Relaxed crystal structures

NaSrBi (P-62m), relaxed in HSEsol:
{"group": "P-62m", "cell": {"a": 8.306, "c": 4.904}, "sites": [["Na", "3f", 0.241, 0, 0], ["Sr", "3g", 0.5821, 0, 0.5], ["Bi", "1b", 0, 0, 0.5], ["Bi", "2c", "1/3", "2/3", 0]]}

LiSrBi (Pnma), relaxed in HSEsol:
{"group": "Pnma", "cell": {"a": 8.089, "b": 4.864, "c": 8.551}, "sites": [["Li", "4c", 0.1577, 0.25, 0.0748], ["Sr", "4c", 0.0044, 0.25, 0.7074], ["Bi", "4c", 0.2761, 0.25, 0.4054]]}

LiMgBi (F-43m), relaxed in HSEsol:
{"group": "F-43m", "cell": {"a": 6.726}, "sites": [["Li", "4b", 0.5, 0.5, 0.5], ["Mg", "4a", 0, 0, 0], ["Bi", "4c", 0.25, 0.25, 0.25]]}

KMgBi (P4/nmm), relaxed in HSEsol:
{"group": "P4/nmm", "origin": 2, "cell": {"a": 4.857, "c": 8.338}, "sites": [["K", "2c", 0.25, 0.25, 0.651], ["Mg", "2a", 0.75, 0.25, 0], ["Bi", "2c", 0.25, 0.25, 0.2052]]}

KCaBi (P4/nmm), relaxed in HSEsol:
{"group": "P4/nmm", "origin": 2, "cell": {"a": 5.348, "c": 8.358}, "sites": [["K", "2c", 0.25, 0.25, 0.6342], ["Ca", "2a", 0.75, 0.25, 0], ["Bi", "2c", 0.25, 0.25, 0.2083]]}

CsCaBi (P4/nmm), relaxed in HSEsol:
{"group": "P4/nmm", "origin": 2, "cell": {"a": 5.459, "c": 8.85}, "sites": [["Cs", "2c", 0.25, 0.25, 0.6371], ["Ca", "2a", 0.75, 0.25, 0], ["Bi", "2c", 0.25, 0.25, 0.1916]]}

CsMgBi (P4/nmm), relaxed in HSEsol:
{"group": "P4/nmm", "origin": 2, "cell": {"a": 4.995, "c": 8.95}, "sites": [["Cs", "2c", 0.25, 0.25, 0.6501], ["Mg", "2a", 0.75, 0.25, 0], ["Bi", "2c", 0.25, 0.25, 0.1834]]}

CsSrBi (P4/nmm), relaxed in HSEsol:
{"group": "P4/nmm", "origin": 2, "cell": {"a": 5.711, "c": 8.94}, "sites": [["Cs", "2c", 0.25, 0.25, 0.6315], ["Sr", "2a", 0.75, 0.25, 0], ["Bi", "2c", 0.25, 0.25, 0.1982]]}

NaCaBi (F-43m), relaxed in HSEsol:
{"group": "F-43m", "cell": {"a": 7.43}, "sites": [["Na", "4b", 0.5, 0.5, 0.5], ["Ca", "4a", 0, 0, 0], ["Bi", "4c", 0.25, 0.25, 0.25]]}

KCaBi (F-43m), relaxed in HSEsol:
{"group": "F-43m", "cell": {"a": 7.824}, "sites": [["K", "4b", 0.5, 0.5, 0.5], ["Ca", "4a", 0, 0, 0], ["Bi", "4c", 0.25, 0.25, 0.25]]}

CsCaBi (P63/mmc), relaxed in HSEsol:
{"group": "P6_3/mmc", "cell": {"a": 5.407, "c": 10.984}, "sites": [["Cs", "2a", 0, 0, 0], ["Ca", "2c", "1/3", "2/3", 0.25], ["Bi", "2d", "1/3", "2/3", 0.75]]}

CsCaBi (Pnma), relaxed in HSEsol:
{"group": "Pnma", "cell": {"a": 9.741, "b": 5.519, "c": 9.03}, "sites": [["Ca", "4c", 0.1412, 0.25, 0.0738], ["Cs", "4c", 0.0014, 0.25, 0.6522], ["Bi", "4c", 0.3133, 0.25, 0.3849]]}

CsCaBi (P-62m), relaxed in HSEsol:
{"group": "P-62m", "cell": {"a": 8.646, "c": 5.79}, "sites": [["Ca", "3f", 0.2694, 0, 0], ["Cs", "3g", 0.5624, 0, 0.5], ["Bi", "1b", 0, 0, 0.5], ["Bi", "2c", "1/3", "2/3", 0]]}
